Relaxed surfaces of PrNi2GeP (P4/nmm)

Miller indices refer to the conventional cell with roughly a = 4.1 Å, c = 9.5 Å. A slab's termination, or an adsorbate's site, needn't be the most stable one. Unless it was free, the lattice is the bulk crystal's, which may come from another functional.

A (103) slab (8 Ge, 16 Ni, 8 P and 8 Pr atoms), relaxed in RPBE:
40
Lattice="4.192 0 0 0 15.7807 0 0 0 24.4231" pbc="T T F"
P 3.144 5.655 7.809
Ni 1.048 13.203 8.147
Ge 1.048 10.86 8.188
Ni 3.144 3.429 8.306
Pr 3.144 8.504 8.464
Pr 1.048 0.701 8.624
Ni 1.048 5.994 8.585
Ge 3.144 14.118 8.733
P 1.048 3.732 8.967
Ni 3.144 11.691 9.011
P 3.144 2.111 10.25
Ni 1.048 9.879 10.382
Ge 1.048 7.485 10.561
Ni 3.144 15.618 10.802
Pr 3.144 5.109 10.895
Ni 1.048 2.667 11.049
Pr 1.048 13.11 11.049
Ge 3.144 10.686 11.289
P 1.048 0.4 11.596
Ni 3.144 8.247 11.597
Ni 1.048 6.611 12.826
P 3.144 14.458 12.827
Ge 1.048 4.172 13.134
Pr 3.144 1.748 13.374
Ni 3.144 12.191 13.374
Pr 1.048 9.749 13.528
Ni 1.048 15.021 13.621
Ge 3.144 7.373 13.862
Ni 3.144 4.979 14.041
P 1.048 12.747 14.174
Ni 1.048 3.167 15.412
P 3.144 11.126 15.456
Ge 1.048 0.74 15.69
Ni 3.144 8.864 15.839
Pr 3.144 14.157 15.799
Pr 1.048 6.354 15.96
Ni 1.048 11.429 16.117
Ge 3.144 3.998 16.235
Ni 3.144 1.655 16.276
P 1.048 9.203 16.614

A (103) slab with CH3 added as an adsorbate (1 C, 16 Ge, 3 H, 32 Ni, 16 P and 16 Pr atoms), relaxed in RPBE with the first 40 atoms held:
84
Lattice="8.384 0 0 0 15.7807 0 0 0 24.4231" pbc="T T F"
P 3.144 5.655 6.559
P 7.336 5.655 6.559
Ge 1.048 10.86 6.938
Ge 5.24 10.86 6.938
Ni 1.048 13.203 6.897
Ni 5.24 13.203 6.897
Ni 3.144 3.429 7.056
Ni 7.336 3.429 7.056
Pr 3.144 8.504 7.214
Pr 7.336 8.504 7.214
Ni 1.048 5.994 7.335
Ni 5.24 5.994 7.335
Pr 1.048 0.701 7.374
Pr 5.24 0.701 7.374
Ge 3.144 14.118 7.483
Ge 7.336 14.118 7.483
P 1.048 3.732 7.717
P 5.24 3.732 7.717
Ni 3.144 11.691 7.761
Ni 7.336 11.691 7.761
P 3.144 2.111 9
P 7.336 2.111 9
Ni 1.048 9.879 9.132
Ni 5.24 9.879 9.132
Ge 1.048 7.485 9.311
Ge 5.24 7.485 9.311
Pr 3.144 5.109 9.645
Pr 7.336 5.109 9.645
Ni 3.144 15.618 9.552
Ni 7.336 15.618 9.552
Ni 1.048 2.667 9.799
Ni 5.24 2.667 9.799
Pr 1.048 13.11 9.799
Pr 5.24 13.11 9.799
Ge 3.144 10.686 10.039
Ge 7.336 10.686 10.039
P 1.048 0.4 10.346
P 5.24 0.4 10.346
Ni 3.144 8.247 10.347
Ni 7.336 8.247 10.347
Ni 1.088 6.621 11.586
Ni 5.2 6.621 11.586
P 3.144 14.513 11.575
P 7.336 14.462 11.573
Ge 1.053 4.173 11.892
Ge 5.235 4.173 11.892
Ni 3.144 12.27 11.971
Pr 7.336 1.744 12.125
Pr 3.144 1.758 12.126
Ni 7.336 12.221 12.129
Pr 1.006 9.743 12.272
Pr 5.282 9.743 12.272
Ni 1.051 14.979 12.381
Ni 5.237 14.979 12.381
Ge 7.336 7.343 12.589
Ge 3.144 7.462 12.652
Ni 7.336 4.962 12.796
Ni 3.144 5.059 12.766
P 1.129 12.671 12.952
P 5.159 12.671 12.952
Ni 1.04 3.15 14.171
Ni 5.248 3.15 14.171
P 7.336 11.119 14.209
Ge 1.048 0.72 14.44
Ge 5.24 0.72 14.44
Ni 7.336 8.828 14.52
Pr 7.336 14.091 14.544
Pr 3.144 14.084 14.578
Pr 1.064 6.379 14.695
Pr 5.224 6.379 14.695
Ni 3.144 9.148 14.714
Ge 3.144 3.989 14.939
Ni 1.141 11.419 14.886
Ni 5.147 11.419 14.886
Ni 3.144 1.641 15.01
Ni 7.336 1.639 15.028
Ge 7.336 3.993 14.988
P 1.001 9.223 15.334
P 5.287 9.223 15.334
P 3.144 11.308 15.866
C 3.144 10.912 17.706
H 3.144 9.828 17.872
H 2.247 11.345 18.166
H 4.041 11.345 18.166

A (103) slab with CH3 added as an adsorbate (1 C, 16 Ge, 3 H, 32 Ni, 16 P and 16 Pr atoms), relaxed in RPBE with the first 40 atoms held:
84
Lattice="8.384 0 0 0 15.7807 0 0 0 24.4231" pbc="T T F"
P 3.144 5.655 6.559
P 7.336 5.655 6.559
Ge 1.048 10.86 6.938
Ge 5.24 10.86 6.938
Ni 1.048 13.203 6.897
Ni 5.24 13.203 6.897
Ni 3.144 3.429 7.056
Ni 7.336 3.429 7.056
Pr 3.144 8.504 7.214
Pr 7.336 8.504 7.214
Ni 1.048 5.994 7.335
Ni 5.24 5.994 7.335
Pr 1.048 0.701 7.374
Pr 5.24 0.701 7.374
Ge 3.144 14.118 7.483
Ge 7.336 14.118 7.483
P 1.048 3.732 7.717
P 5.24 3.732 7.717
Ni 3.144 11.691 7.761
Ni 7.336 11.691 7.761
P 3.144 2.111 9
P 7.336 2.111 9
Ni 1.048 9.879 9.132
Ni 5.24 9.879 9.132
Ge 1.048 7.485 9.311
Ge 5.24 7.485 9.311
Pr 3.144 5.109 9.645
Pr 7.336 5.109 9.645
Ni 3.144 15.618 9.552
Ni 7.336 15.618 9.552
Ni 1.048 2.667 9.799
Ni 5.24 2.667 9.799
Pr 1.048 13.11 9.799
Pr 5.24 13.11 9.799
Ge 3.144 10.686 10.039
Ge 7.336 10.686 10.039
P 1.048 0.4 10.346
P 5.24 0.4 10.346
Ni 3.144 8.247 10.347
Ni 7.336 8.247 10.347
Ni 1.045 6.623 11.577
Ni 5.238 6.618 11.583
P 3.153 14.47 11.589
P 7.328 14.47 11.589
Ge 1.047 4.176 11.879
Ge 5.239 4.178 11.892
Pr 3.15 1.752 12.124
Pr 7.33 1.752 12.124
Ni 3.168 12.204 12.113
Ni 7.316 12.204 12.112
Pr 5.239 9.741 12.265
Pr 1.048 9.789 12.318
Ni 1.048 15.023 12.376
Ni 5.241 15.018 12.39
Ge 3.137 7.378 12.617
Ge 7.339 7.379 12.618
Ni 3.136 4.981 12.794
Ni 7.341 4.982 12.794
P 1.05 12.756 12.838
P 5.242 12.747 12.96
Ni 1.048 3.196 14.153
Ni 5.24 3.164 14.172
P 3.13 11.108 14.171
P 7.36 11.108 14.168
Ge 1.049 0.78 14.403
Ge 5.241 0.722 14.452
Ni 3.131 8.871 14.602
Ni 7.334 8.873 14.602
Pr 3.082 14.099 14.604
Pr 7.403 14.098 14.607
Pr 5.238 6.346 14.701
Pr 1.046 6.417 14.725
Ni 5.246 11.389 14.859
Ni 1.051 11.648 14.931
Ni 3.149 1.658 15.021
Ni 7.332 1.658 15.021
Ge 3.134 4.004 14.992
Ge 7.345 4.005 14.992
P 1.041 9.352 15.342
P 5.232 9.182 15.358
C 1.035 12.997 16.543
H 1.076 14.119 16.522
H 0.137 12.767 17.144
H 1.882 12.7 17.186

A (103) slab (16 Ge, 32 Ni, 16 P and 16 Pr atoms), relaxed in RPBE with the first 40 atoms held:
80
Lattice="8.384 0 0 0 15.7807 0 0 0 24.4231" pbc="T T F"
P 3.144 5.655 6.559
P 7.336 5.655 6.559
Ge 1.048 10.86 6.938
Ge 5.24 10.86 6.938
Ni 1.048 13.203 6.897
Ni 5.24 13.203 6.897
Ni 3.144 3.429 7.056
Ni 7.336 3.429 7.056
Pr 3.144 8.504 7.214
Pr 7.336 8.504 7.214
Ni 1.048 5.994 7.335
Ni 5.24 5.994 7.335
Pr 1.048 0.701 7.374
Pr 5.24 0.701 7.374
Ge 3.144 14.118 7.483
Ge 7.336 14.118 7.483
P 1.048 3.732 7.717
P 5.24 3.732 7.717
Ni 3.144 11.691 7.761
Ni 7.336 11.691 7.761
P 3.144 2.111 9
P 7.336 2.111 9
Ni 1.048 9.879 9.132
Ni 5.24 9.879 9.132
Ge 1.048 7.485 9.311
Ge 5.24 7.485 9.311
Pr 3.144 5.109 9.645
Pr 7.336 5.109 9.645
Ni 3.144 15.618 9.552
Ni 7.336 15.618 9.552
Ni 1.048 2.667 9.799
Ni 5.24 2.667 9.799
Pr 1.048 13.11 9.799
Pr 5.24 13.11 9.799
Ge 3.144 10.686 10.039
Ge 7.336 10.686 10.039
P 1.048 0.4 10.346
P 5.24 0.4 10.346
Ni 3.144 8.247 10.347
Ni 7.336 8.247 10.347
Ni 1.083 6.62 11.587
Ni 5.205 6.62 11.587
P 3.144 14.521 11.574
P 7.336 14.458 11.577
Ge 1.051 4.17 11.895
Ge 5.237 4.17 11.895
Ni 3.144 12.282 11.928
Pr 7.336 1.745 12.13
Pr 3.144 1.754 12.132
Ni 7.336 12.209 12.142
Pr 1.021 9.745 12.28
Pr 5.266 9.745 12.28
Ni 1.053 14.988 12.379
Ni 5.235 14.988 12.379
Ge 7.336 7.352 12.593
Ge 3.144 7.451 12.652
Ni 7.336 4.968 12.798
Ni 3.144 5.054 12.766
P 1.134 12.69 12.933
P 5.154 12.69 12.933
Ni 1.039 3.141 14.173
Ni 5.249 3.141 14.173
P 7.336 11.136 14.227
Ge 1.055 0.71 14.447
Ge 5.233 0.71 14.447
Ni 7.336 8.857 14.507
Pr 7.336 14.099 14.545
Pr 3.144 14.013 14.601
Pr 1.056 6.38 14.698
Pr 5.232 6.38 14.698
Ni 3.144 9.062 14.689
Ni 1.155 11.456 14.844
Ni 5.133 11.456 14.844
Ge 3.144 3.986 14.933
Ni 3.144 1.639 15.02
Ni 7.336 1.629 15.03
Ge 7.336 3.986 14.989
P 1.006 9.251 15.34
P 5.282 9.251 15.34
P 3.144 11.113 15.799
